Relaxed structures: Lu3Bi on amorphous Al2O3

The learned potential PET-MAD made the oxide and the electrode by melting and quenching. DFT then relaxed the atoms toward forces of 0.1 eV/Å.

A periodic stack of oxide and electrode (Al58Bi10Lu29O87), relaxed in r2SCAN:
184
Lattice="10.5 0 0 0 10.5 0 0 0 26.7551" pbc="T T T"
O 6.384 3.515 0.1
O 9.215 4.749 0.22
O 2.941 8.14 0.241
Al 6.002 1.783 0.323
O 3.728 4.351 0.252
O 6.498 6.009 0.32
Al 0.539 0.771 0.367
O 4.238 1.369 0.387
Al 3.181 6.19 0.463
Al 3.736 9.993 0.553
Al 3.117 2.721 0.683
O 1.363 6.379 0.832
O 1.859 10.183 0.874
Al 7.518 4.691 0.954
Al 5.971 7.616 1.109
Al 1.421 8.33 1.181
Al 10.391 5.527 1.345
O 10.059 8.456 1.333
O 5.21 9.411 1.495
O 4.434 6.737 1.699
O 10.304 1.457 1.831
O 6.372 1.395 2.043
O 9.096 6.273 2.293
O 2.573 2.716 2.391
O 0.509 4.397 2.558
O 6.928 7.745 2.599
O 8.318 9.947 2.619
Al 6.495 10.1 2.625
Al 0.779 2.669 2.728
O 7.46 4.201 2.678
Al 8.772 8.116 2.696
O 2.198 8.185 2.83
Al 3.589 7.025 3.2
Al 9.442 0.713 3.343
Al 6.636 2.695 3.255
O 2.856 5.445 3.433
Al 3.347 3.757 3.672
Al 8.395 5.515 3.809
O 7.982 1.823 4.067
O 0.226 1.862 4.199
O 4.926 3 4.17
Al 1.076 5.257 4.188
Al 1.294 8.586 4.292
O 6.176 9.597 4.28
O 10.411 9.748 4.267
O 8.662 7.483 4.375
Al 6.502 7.645 4.458
O 4.644 7.446 4.556
O 9.834 4.92 4.742
O 1.996 3.722 4.905
O 6.958 5.778 4.894
O 1.072 6.942 4.907
O 2.496 9.111 5.49
Al 1.236 2.129 5.637
O 2.92 1.356 5.827
Al 7.715 1.837 5.849
Al 4.512 2.207 5.874
O 6.006 1.264 6.04
Al 6.41 9.912 6.018
Al 9.903 9.973 6.022
O 8.299 0.174 6.138
Al 3.859 8.013 6.074
Al 8.606 7.407 6.165
O 7.041 8.2 6.192
O 8.163 3.465 6.355
Al 9.717 4.503 6.473
O 0.643 0.573 6.627
Al 6.968 4.996 6.642
O 10.025 8.342 6.669
O 2.986 6.643 6.779
Al 2.38 10.366 6.844
O 0.416 3.147 6.879
Al 1.231 7.306 6.901
O 4.849 9.282 6.888
O 4.191 3.426 7.086
O 8.555 5.878 7.068
O 0.494 5.66 7.228
Lu 2.403 4.608 7.451
Lu 10.326 1.895 8.631
Lu 5.289 3.787 8.9
Lu 4.819 9.498 9.088
Lu 10.133 5.957 9.275
Bi 2.916 1.27 9.436
Bi 7.263 1.425 9.408
Lu 1.119 9.131 9.477
Lu 2.893 6.601 10.501
Lu 8.252 9.186 10.52
Bi 7.142 5.912 10.716
Lu 1.77 3.648 10.862
Lu 8.97 3.535 11.429
Lu 0.041 0.68 11.894
Lu 3.134 9.734 11.926
Lu 6.194 0.981 12.274
Lu 0.117 7.649 12.428
Lu 5.827 8.018 12.43
Lu 4.626 4.694 12.646
Bi 2.97 1.92 13.293
Lu 1.069 4.602 13.913
Bi 2.914 7.384 13.893
Lu 8.079 5.829 13.991
Lu 8.373 9.456 14.098
Lu 9.071 2.199 14.52
Bi 6.219 3.176 14.828
Lu 4.959 9.894 15.01
Lu 1.157 10.472 15.053
Lu 5.084 6.115 15.663
Lu 10.32 7.364 16.039
Lu 3.398 2.705 16.146
Bi 2.145 5.273 16.956
Bi 9.092 0.18 17.139
Lu 3.009 8.26 17.199
Lu 0.081 3.081 17.407
Lu 6.954 8.361 17.519
Bi 8.109 5.245 17.651
Lu 6.813 2.284 17.848
Bi 4.439 0.43 17.958
O 3.297 7.905 19.198
O 0.747 2.342 19.268
O 6.677 7.625 19.591
O 6.451 2.92 19.899
Al 4.894 7.391 19.882
Al 6.455 4.702 20.043
Al 0.242 0.85 20.121
O 2.012 4.861 20.108
O 4.843 5.562 20.119
O 1.118 9.757 20.243
O 9.9 7.244 20.405
Al 0.868 6.174 20.555
Al 2.698 8.927 20.603
Al 8.03 7.058 20.687
O 9.359 0.039 20.828
Al 0.997 3.368 20.788
Al 3.574 4.456 20.948
O 4.533 8.658 21.12
Al 10.034 8.939 21.178
O 1.95 7.397 21.331
O 2.604 2.836 21.423
O 7.101 0.652 21.455
O 10.365 2.126 21.545
O 7.359 5.521 21.466
Al 6.077 2.095 21.577
O 0.167 4.853 21.631
O 8.261 8.392 21.832
O 5.05 3.606 21.876
Al 8.733 1.466 21.969
O 2.791 10.136 22.212
O 4.781 1.011 22.451
O 7.584 2.869 22.471
Al 7.499 9.806 22.518
Al 3.143 1.661 22.635
O 3.402 5.327 22.576
Al 4.559 9.58 22.632
Al 2.671 6.86 22.831
O 0.189 9.06 22.862
Al 7.399 4.534 23.033
Al 0.087 5.103 23.329
Al 4.455 4.202 23.429
Al 1.525 10.058 23.433
O 8.587 0.384 23.514
O 3.757 8.048 23.518
O 6.152 9.403 23.605
O 1.091 6.521 23.693
O 1.662 1.258 23.762
O 8.896 4.948 23.95
O 3.402 2.971 24.11
O 5.935 4.681 24.278
Al 0.323 7.993 24.301
O 0.642 3.997 24.607
Al 1.785 2.675 24.798
O 1.75 8.953 24.818
Al 8.531 0.906 25.193
Al 3.434 8.146 25.261
Al 9.492 4.028 25.393
O 9.583 7.693 25.385
Al 6.192 9.613 25.399
O 9.099 2.428 25.54
O 4.098 6.403 25.654
O 4.46 9.574 25.667
O 6.831 0.739 25.846
Al 5.354 5 26.072
O 9.672 10.429 26.217
O 1.625 2.186 26.51
O 7.186 8.635 26.572
Al 9.031 8.759 26.596

A periodic stack of oxide and electrode (Al58Bi10Lu29O87), relaxed in r2SCAN:
184
Lattice="10.5 0 0 0 10.5 0 0 0 26.9754" pbc="T T T"
O 0.065 7.343 0.037
Al 6.14 8.628 0.021
O 6.13 10.338 0.202
O 7.303 4.194 0.346
Al 5.6 4.16 0.466
O 7.867 8.182 0.463
O 0.809 1.619 0.797
Al 1.037 3.396 0.799
Al 2.793 5.422 0.8
O 4.746 8.064 0.944
Al 6.004 1.323 0.988
O 0.739 9.568 1.167
Al 8.309 3.462 1.529
O 2.64 3.761 1.595
O 10.068 3.961 1.631
O 7.63 1.762 1.72
Al 0.627 7.837 1.765
O 1.945 6.544 1.892
Al 7.993 7.782 2.146
Al 0.908 0.485 2.23
O 4.699 1.519 2.266
O 5.333 4.144 2.326
O 9.54 6.971 2.403
O 6.55 6.846 2.61
Al 4.891 7.599 2.598
Al 3.87 3.126 2.693
Al 8.248 0.57 2.935
Al 9.789 5.253 2.903
O 8.139 4.528 3.016
O 7.739 9.293 3.073
Al 4.085 0.185 3.208
O 9.988 0.697 3.227
O 2.315 0.403 3.316
Al 6.513 5.169 3.251
O 3.989 6.371 3.55
O 1.16 8.148 3.586
O 4.698 9.058 3.603
Al 2.139 6.563 3.725
O 0.632 5.437 4.037
O 3.055 3.193 4.273
O 7.915 1.284 4.504
O 4.26 0.844 4.851
O 6.257 5.481 4.933
Al 7.664 8.776 4.869
Al 0.434 8.858 5.018
Al 9.696 0.913 5.197
O 9.258 9.432 5.181
Al 2.476 0.404 5.253
O 10.422 2.57 5.421
Al 4.407 5.874 5.356
Al 1.603 3.205 5.467
O 2.471 6.308 5.513
Al 4.777 9.057 5.481
O 0.795 0.022 5.555
O 6.403 9.8 5.625
Al 4.191 2.482 5.681
Al 0.501 5.888 5.823
O 3.046 9.341 5.842
Al 7.033 0.954 5.984
O 9.254 5.194 6.049
O 7.827 7.539 6.105
O 4.374 4.238 6.21
Al 7.563 5.806 6.19
O 4.709 7.426 6.189
O 0.465 7.654 6.339
O 2.534 1.898 6.351
O 5.771 2.082 6.573
O 1.09 4.425 6.645
O 8.615 0.761 6.85
Al 9.9 3.664 6.925
Lu 2.744 7.787 7.241
O 6.848 4.927 7.527
Lu 9.182 8.909 7.466
Al 5.429 3.835 7.64
Lu 1.785 1.164 8.512
Lu 5.401 1.067 8.797
Lu 8.823 1.535 8.917
Lu 7.432 4.587 9.596
Bi 9.535 6.85 9.722
Lu 0.332 4.027 10.013
Bi 4.659 6.482 10.17
Lu 6.859 8.699 10.18
Lu 3.935 3.438 10.266
Lu 3.418 9.424 10.391
Lu 10.275 9.719 10.69
Lu 5.68 0.946 11.941
Lu 1.685 1.551 11.882
Lu 8.868 2.61 12.36
Lu 2.499 5.787 12.44
Lu 6.354 5.116 12.718
Lu 9.601 6.401 12.832
Bi 7.98 9.574 12.913
Bi 1.702 8.845 13.04
Lu 4.918 8.229 13.214
Bi 3.985 3.127 13.372
Lu 10.304 0.338 14.525
Lu 0.934 3.653 14.469
Lu 3.486 0.491 14.891
Lu 6.783 1.553 14.893
Lu 8.169 4.567 15.235
Lu 4.472 5.347 15.42
Lu 7.458 7.76 15.396
Lu 1.478 6.946 15.56
Bi 4.326 8.24 16.426
Bi 1.55 1.4 16.958
Bi 8.477 10.013 17.024
Lu 9.21 2.401 17.364
Bi 5.662 3.146 17.369
Bi 9.842 5.78 17.688
Lu 5.657 0.044 17.777
Lu 2.209 4.247 17.779
O 9.11 2.543 19.441
O 2.406 4.914 19.888
O 4.072 7.633 19.964
O 5.534 10.28 19.952
Al 2.72 6.63 20.264
O 1.212 7.544 20.324
Al 9.514 6.457 20.546
Al 8.152 3.429 20.582
Al 9.92 1.54 20.685
Al 4.398 9.136 20.718
O 2.864 10.139 20.746
O 1.115 2.321 20.76
O 8.069 5.179 20.804
O 0.109 10.354 20.758
O 8.235 0.416 20.926
O 6.547 2.636 20.948
Al 1.376 9.166 20.895
Al 6.562 0.785 20.968
O 3.597 2.616 21.073
O 8.843 7.955 21.142
Al 2.111 3.747 21.166
Al 2.447 1.244 21.346
Al 5.081 3.423 21.54
Al 9.145 9.572 21.55
O 5.334 5.162 21.682
O 9.14 2.672 21.921
O 10.371 5.962 22.108
O 2.866 6.481 22.083
Al 7.052 5.492 22.211
O 4.675 8.607 22.422
O 5.858 0.517 22.558
Al 4.591 6.706 22.621
O 1.229 8.778 22.647
Al 1.262 6.991 22.664
O 1.834 1.048 22.997
O 2.222 3.842 22.951
O 6.443 6.882 23.038
O 9.527 10.116 23.253
O 5.097 3.189 23.368
O 8.108 4.71 23.463
Al 8.812 3.041 23.596
Al 5.976 1.732 23.835
Al 9.791 5.515 23.791
Al 5.22 9.675 23.802
Al 0.812 10.212 23.766
Al 3.639 4.072 24.038
Al 1.337 2.552 24.111
O 10.328 3.716 24.216
O 4.175 5.775 24.241
O 7.744 1.724 24.289
O 0.842 6.349 24.304
O 7.006 9.335 24.374
Al 7.182 7.529 24.452
Al 8.411 10.497 24.577
O 4.863 0.747 24.755
O 8.847 7.107 24.818
O 0.477 1.221 24.997
O 4.286 8.644 25.02
O 2.893 2.841 25.154
O 1.289 9.326 25.271
Al 4.418 6.778 25.74
O 6.149 7.205 25.828
Al 3.839 1.528 25.961
Al 1.154 6.452 25.983
Al 2.879 9.055 25.981
O 9.339 9.934 25.993
O 2.719 7.207 26.338
Al 9.223 8.17 26.269
Al 0.684 0.177 26.471
O 2.861 0.225 26.628
O 1.427 4.852 26.717
O 5.112 2.495 26.888
O 4.381 5.34 26.957

A periodic stack of oxide and electrode (Al58Bi10Lu29O87), relaxed in r2SCAN:
184
Lattice="10.5 0 0 0 10.5 0 0 0 26.7767" pbc="T T T"
O 8.332 9.595 0.092
O 4.908 2.831 0.405
O 5.912 7.606 0.42
Al 9.619 5.415 0.485
O 5.248 10.449 0.511
Al 4.087 1.334 0.596
O 10.279 0.949 0.688
Al 2.511 5.717 0.66
Al 4.46 8.71 0.692
Al 7.015 0.028 0.849
O 7.62 1.688 0.769
O 9.242 3.683 0.754
Al 10.143 9.704 0.837
O 0.77 5.401 1.117
O 8.414 6.449 1.057
O 3.055 7.314 1.203
Al 1.547 1.159 1.341
Al 6.459 3.137 1.317
Al 9.27 2.117 1.558
Al 6.785 6.459 1.56
O 1.4 9.889 1.689
O 5.826 4.983 1.838
O 3.2 1.52 2.151
O 2.83 4.735 2.207
O 0.792 2.546 2.255
O 9.743 8.803 2.293
Al 1.127 4.274 2.544
O 4.323 9.053 2.501
O 7.001 9.848 2.521
Al 4.425 4.917 2.934
Al 3.242 7.729 2.903
Al 8.183 8.603 3.076
O 7.058 7.217 3.162
Al 0.7 9.353 3.221
O 8.974 2.009 3.286
O 4.381 6.57 3.606
Al 5.478 9.931 3.563
Al 3.687 2.083 3.799
O 1.791 8.067 3.86
Al 7.219 2.063 3.97
O 0.135 4.157 4.011
O 0.339 0.291 4.126
Al 0.282 2.222 4.101
O 4.922 0.931 4.171
O 4.524 3.709 4.182
Al 5.852 7.091 4.472
O 8.918 8.928 4.617
O 2.186 2.592 4.665
O 5.718 8.777 4.917
O 7.552 0.562 4.985
Al 9.315 0.271 5.165
O 10.186 6.542 5.346
O 2.218 5.659 5.359
Al 1.375 7.145 5.39
O 6.845 3.006 5.47
Al 10.227 4.806 5.627
O 6.108 5.788 5.58
O 9.89 1.939 5.682
Al 5.444 4.086 5.794
Al 2.433 3.997 5.889
Al 9.447 8.031 6.054
O 8.677 4.68 6.447
O 0.737 8.46 6.41
Lu 6.975 9.636 6.483
O 0.834 3.827 6.72
O 7.854 7.541 6.704
O 3.96 3.93 6.789
O 9.22 9.894 6.809
Al 7.388 5.847 6.944
Al 7.781 3.193 7.018
Al 0.102 2.265 7.286
O 6.448 4.366 7.572
O 1.054 0.813 7.666
Al 0.289 9.674 7.732
O 9.009 2.474 8.122
Bi 5.716 1.027 8.489
Lu 4.674 4.388 8.893
Lu 2.673 0.096 9.102
Bi 3.609 7.432 9.332
Bi 8.222 6.091 9.972
Lu 8.327 1.771 10.089
Bi 2.13 3.114 10.121
Lu 0.413 8.116 10.335
Lu 6.295 8.936 10.271
Lu 4.835 1.454 11.473
Lu 10.204 4.194 11.746
Lu 1.156 0.978 12.027
Lu 6.753 4.007 12.037
Bi 8.936 9.828 11.958
Lu 3.185 9.12 12.061
Lu 5.142 6.677 12.198
Lu 3.357 4.156 12.973
Bi 1.143 6.547 12.981
Lu 8.358 6.924 12.991
Lu 6.163 9.538 13.619
Lu 8.551 1.954 13.708
Lu 0.252 9.168 14.634
Bi 0.994 2.665 14.681
Lu 5.391 2.109 14.809
Lu 3.334 7.393 14.918
Lu 2.997 0.225 15.04
Lu 6.129 5.269 14.989
Lu 10.201 5.32 15.953
Bi 8.205 7.975 16.055
Lu 2.987 4.329 16.436
Bi 7.891 3.042 16.607
Lu 5.479 9.533 16.927
Lu 1.948 8.596 17.535
Lu 8.669 0.302 17.7
Bi 4.587 6.668 17.676
Lu 1.799 1.583 17.985
Lu 7.454 5.69 18.029
Lu 5.195 2.359 18.173
O 9.59 5.544 18.198
Al 0.065 3.928 18.96
O 0.934 7.944 19.344
Al 10.293 6.63 19.379
Al 3.881 10.12 19.423
O 3.482 1.482 19.535
O 0.563 2.223 19.58
O 4.877 3.836 19.868
O 9.001 0.3 19.983
O 0.752 5.262 20.022
O 7.108 5.391 20.202
Al 5.205 5.641 20.196
O 8.926 7.546 20.158
O 9.075 3.494 20.395
Al 9.715 1.852 20.627
Al 3.712 2.792 20.683
O 3.154 8.977 20.81
Al 9.112 9.241 20.802
O 3.674 6.19 20.928
Al 1.55 8.329 20.932
Al 2.138 5.394 21.122
O 5.824 7.13 21.241
Al 7.558 7.047 21.301
Al 7.895 4.317 21.426
O 2.444 3.695 21.522
O 0.212 9.304 21.67
Al 4.316 7.897 21.788
O 1.469 6.867 21.964
O 7.859 8.817 22.014
O 4.332 2.258 22.21
O 9.881 1.778 22.439
O 8.259 5.842 22.45
O 5.063 9.449 22.434
O 7.061 3.291 22.508
Al 6.649 9.618 23.051
Al 5.79 2.32 23.187
Al 3.232 3.38 23.252
O 6.975 0.861 23.428
O 0.095 4.812 23.413
Al 0.146 9.175 23.415
O 3.771 7.665 23.549
Al 0.15 3.049 23.585
O 2.797 5.112 23.57
Al 1.267 6.179 23.63
Al 8.698 1.174 23.684
O 10.349 7.461 23.853
O 1.792 2.395 23.971
Al 9.12 6.097 24.004
Al 4.35 9.3 24.194
O 9.238 9.996 24.163
O 4.011 0.502 24.371
O 4.761 3.288 24.354
O 1.527 9.787 24.366
O 9.264 2.503 24.728
Al 3.673 6.203 24.69
O 6.097 8.918 24.654
Al 2.41 0.888 24.783
O 5.44 5.961 24.977
O 8.076 7.324 24.964
O 1.94 6.782 25.253
Al 6.377 7.352 25.441
O 9.283 5.138 25.521
Al 8.981 8.735 25.484
Al 1.811 8.491 25.673
Al 8.485 3.581 25.907
Al 5.122 4.171 25.86
O 3.537 8.839 25.935
O 3.562 5.058 26.225
O 6.857 3.962 26.334
O 0.125 8.64 26.284
O 2.476 1.185 26.545
